Relaxed structures: Fd-3m SrPd2(110) on Fm-3m Rb2Se(110)

1 cell of SrPd2(110) on 1 of Rb2Se(110), with [1-10] along [1-10]; the film is strained by +2.0% and +2.0% in the plane and −1.7% along its normal. The learned potential PET-MAD placed the film on the substrate, for up to three pairs of terminations. DFT then relaxed up to 6 Å on each side of the interface, with the rest of the substrate held and the rest of the film rigid, and the same atoms of each slab alone.

The interface (20 Pd, 14 Rb, 7 Se and 10 Sr atoms), relaxed in r2SCAN+rVV10:
51
Lattice="5.6517 0 0 0 7.9927 0 0 0 44.8" pbc="T T F"
Rb 2.819 1.882 6.894
Rb 2.82 6.105 6.894
Se 5.64 7.99 7.101
Se 2.818 3.995 9.651
Rb 5.649 2.016 9.799
Rb 5.647 5.972 9.804
Se 0 0 12.58
Rb 2.826 1.998 12.58
Rb 2.826 5.994 12.58
Rb 0 1.998 15.406
Se 2.826 3.996 15.406
Rb 0 5.994 15.406
Se 0 0 18.232
Rb 2.826 1.998 18.232
Rb 2.826 5.994 18.232
Se 2.798 3.973 20.945
Rb 5.572 2.108 20.969
Rb 0.089 6.058 21.228
Rb 2.555 1.345 23.208
Rb 3.692 4.92 24.069
Se 5.39 0.041 24.233
Pd 4.227 2.01 25.722
Pd 1.018 6.28 25.69
Sr 1.225 1.297 26.845
Sr 3.998 7.092 26.947
Pd 2.585 4.154 26.961
Pd 5.424 4.169 27.04
Pd 3.988 2.175 28.369
Pd 1.216 6.153 28.358
Pd 2.597 0.169 29.684
Pd 5.431 0.167 29.67
Sr 1.187 3.18 29.68
Sr 4.012 5.13 29.692
Pd 4.015 2.163 31.054
Pd 1.189 6.158 31.054
Sr 1.19 1.144 32.415
Pd 2.602 4.163 32.417
Pd 5.431 4.157 32.414
Sr 4.017 7.179 32.415
Pd 4.018 2.127 33.784
Pd 1.192 6.197 33.783
Sr 1.193 3.185 35.016
Sr 4.018 5.139 35.013
Pd 2.605 0.168 35.185
Pd 5.431 0.168 35.187
Pd 4.02 2.048 36.583
Pd 1.194 6.277 36.578
Pd 2.606 4.163 37.527
Pd 5.432 4.163 37.525
Sr 1.194 1.47 37.925
Sr 4.021 6.87 37.911

The strained slab of Fd-3m SrPd2(110) alone (20 Pd and 10 Sr atoms), relaxed in r2SCAN+rVV10:
30
Lattice="5.6517 0 0 0 7.9927 0 0 0 25.6" pbc="T T F"
Pd 4.025 2.199 6.721
Pd 1.199 6.112 6.721
Sr 1.199 1.325 7.577
Sr 4.025 6.984 7.574
Pd 2.611 4.155 8.063
Pd 5.438 4.155 8.063
Pd 4.024 2.095 9.321
Pd 1.198 6.215 9.321
Pd 2.611 0.158 10.623
Pd 5.436 0.158 10.623
Sr 1.198 3.13 10.604
Sr 4.023 5.179 10.604
Pd 4.023 2.156 11.991
Pd 1.196 6.152 11.991
Sr 1.198 1.137 13.352
Pd 5.439 4.15 13.351
Pd 2.609 4.156 13.354
Sr 4.025 7.172 13.352
Pd 4.026 2.121 14.721
Pd 1.2 6.19 14.72
Sr 1.201 3.178 15.953
Sr 4.026 5.132 15.95
Pd 2.612 0.161 16.122
Pd 5.439 0.162 16.124
Pd 4.028 2.041 17.52
Pd 1.202 6.271 17.515
Pd 2.614 4.156 18.464
Pd 5.44 4.156 18.462
Sr 4.028 6.864 18.848
Sr 1.202 1.463 18.862

The interface (20 Pd, 14 Rb, 7 Se and 10 Sr atoms), relaxed in r2SCAN+rVV10:
51
Lattice="5.6517 0 0 0 7.9927 0 0 0 46.08" pbc="T T F"
Rb 2.819 1.882 7.056
Rb 2.82 6.105 7.055
Se 5.64 7.99 7.263
Se 2.818 3.995 9.812
Rb 5.649 2.016 9.961
Rb 5.647 5.972 9.966
Se 0 0 12.741
Rb 2.826 1.998 12.741
Rb 2.826 5.994 12.741
Rb 0 1.998 15.567
Se 2.826 3.996 15.567
Rb 0 5.994 15.567
Se 0 0 18.393
Rb 2.826 1.998 18.393
Rb 2.826 5.994 18.393
Rb 0.02 1.972 21.244
Se 2.845 3.969 21.167
Rb 0.018 5.945 21.228
Rb 2.866 1.961 23.836
Se 0.027 7.816 24.07
Rb 2.874 5.554 24.274
Pd 0.097 1.642 25.786
Sr 0.096 6.538 26.909
Sr 2.939 0.851 27.119
Pd 1.525 3.678 27.096
Pd 4.346 3.681 27.102
Pd 2.933 5.774 28.26
Pd 0.115 1.715 28.437
Sr 0.117 4.71 29.747
Pd 1.524 7.706 29.707
Pd 4.357 7.705 29.705
Sr 2.943 2.79 29.805
Pd 0.115 1.706 31.113
Pd 2.942 5.719 31.057
Sr 2.944 0.708 32.458
Pd 1.532 3.721 32.457
Pd 4.355 3.727 32.46
Sr 0.119 6.743 32.458
Pd 0.116 1.726 33.82
Pd 2.942 5.724 33.82
Sr 2.942 2.74 35.122
Sr 0.116 4.733 35.124
Pd 1.536 7.715 35.213
Pd 4.349 7.716 35.213
Pd 0.12 1.688 36.461
Pd 2.944 5.811 36.598
Pd 1.532 3.765 37.666
Pd 4.355 3.763 37.667
Sr 2.945 1.038 38.12
Sr 0.118 6.534 38.058
Pd 0.12 1.789 39.042

The strained slab of Fd-3m SrPd2(110) alone (20 Pd and 10 Sr atoms), relaxed in r2SCAN+rVV10:
30
Lattice="5.6517 0 0 0 7.9927 0 0 0 26.88" pbc="T T F"
Pd 0.131 1.705 6.839
Sr 2.957 0.99 7.755
Sr 0.131 6.543 7.829
Pd 1.542 3.727 8.202
Pd 4.37 3.727 8.201
Pd 2.956 5.802 9.289
Pd 0.13 1.658 9.422
Sr 2.955 2.715 10.742
Sr 0.129 4.719 10.74
Pd 1.546 7.702 10.671
Pd 4.364 7.701 10.671
Pd 0.128 1.696 12.089
Pd 2.955 5.724 12.057
Sr 2.955 0.687 13.426
Pd 1.543 3.7 13.426
Pd 4.366 3.707 13.428
Sr 0.13 6.722 13.426
Pd 0.127 1.705 14.789
Pd 2.954 5.703 14.788
Sr 2.953 2.719 16.091
Sr 0.127 4.712 16.092
Pd 1.547 7.694 16.181
Pd 4.36 7.695 16.181
Pd 0.132 1.667 17.43
Pd 2.955 5.79 17.566
Pd 1.544 3.744 18.634
Pd 4.366 3.742 18.635
Sr 0.129 6.513 19.026
Sr 2.956 1.017 19.088
Pd 0.131 1.768 20.011

The interface (20 Pd, 14 Rb, 7 Se and 10 Sr atoms), relaxed in r2SCAN+rVV10:
51
Lattice="5.6517 0 0 0 7.9927 0 0 0 44.8" pbc="T T F"
Rb 2.819 1.882 6.533
Rb 2.82 6.105 6.532
Se 5.64 7.99 6.74
Se 2.818 3.995 9.289
Rb 5.649 2.016 9.438
Rb 5.647 5.972 9.443
Se 0 0 12.219
Rb 2.826 1.998 12.219
Rb 2.826 5.994 12.219
Rb 0 1.998 15.044
Se 2.826 3.996 15.044
Rb 0 5.994 15.044
Se 0 0 17.87
Rb 2.826 1.998 17.87
Rb 2.826 5.994 17.87
Rb 5.555 1.955 20.706
Se 2.831 3.997 20.664
Rb 0.097 6.019 20.693
Rb 3.478 5.65 23.616
Se 0.065 7.969 23.602
Rb 2.076 2.485 23.655
Sr 4.394 1.175 26.2
Sr 1.27 6.834 26.232
Pd 0 4.006 26.433
Pd 2.831 4.009 26.474
Pd 1.448 1.936 27.525
Pd 4.209 6.083 27.525
Pd 0.002 0.012 28.911
Pd 2.83 0.013 28.903
Sr 4.244 3.018 29.028
Sr 1.414 4.989 29.037
Pd 1.415 1.999 30.287
Pd 4.241 6.015 30.286
Sr 4.242 0.99 31.674
Pd 0.002 4.01 31.676
Pd 2.831 4.003 31.674
Sr 1.417 7.025 31.674
Pd 1.415 2.009 33.036
Pd 4.241 6.006 33.036
Pd 0.003 0.013 34.417
Pd 2.827 0.012 34.418
Sr 4.24 2.985 34.387
Sr 1.415 5.034 34.387
Pd 1.419 1.966 35.697
Pd 4.243 6.051 35.696
Pd 0.004 4.01 36.922
Pd 2.833 4.009 36.92
Sr 4.245 1.212 37.454
Sr 1.419 6.804 37.462
Pd 1.418 2.085 38.29
Pd 4.245 5.937 38.29

The strained slab of Fd-3m SrPd2(110) alone (20 Pd and 10 Sr atoms), relaxed in r2SCAN+rVV10:
30
Lattice="5.6517 0 0 0 7.9927 0 0 0 25.6" pbc="T T F"
Sr 4.242 1.303 6.734
Sr 1.417 6.73 6.748
Pd 0.005 4.011 7.109
Pd 2.83 4.011 7.109
Pd 1.417 1.886 8.086
Pd 4.243 6.133 8.088
Pd 0.003 0.014 9.472
Pd 2.83 0.013 9.472
Sr 4.243 3.026 9.625
Sr 1.417 4.99 9.627
Pd 1.416 1.995 10.863
Pd 4.242 6.023 10.863
Sr 4.242 0.991 12.249
Pd 2.83 4.004 12.248
Sr 1.417 7.026 12.249
Pd 0.001 4.011 12.251
Pd 1.414 2.01 13.611
Pd 4.24 6.007 13.611
Pd 0.002 0.014 14.992
Pd 2.827 0.014 14.993
Sr 4.24 2.986 14.961
Sr 1.414 5.035 14.962
Pd 1.418 1.967 16.272
Pd 4.242 6.053 16.27
Pd 0.003 4.011 17.496
Pd 2.832 4.01 17.494
Sr 4.244 1.213 18.029
Sr 1.418 6.805 18.037
Pd 1.418 2.086 18.865
Pd 4.244 5.939 18.864
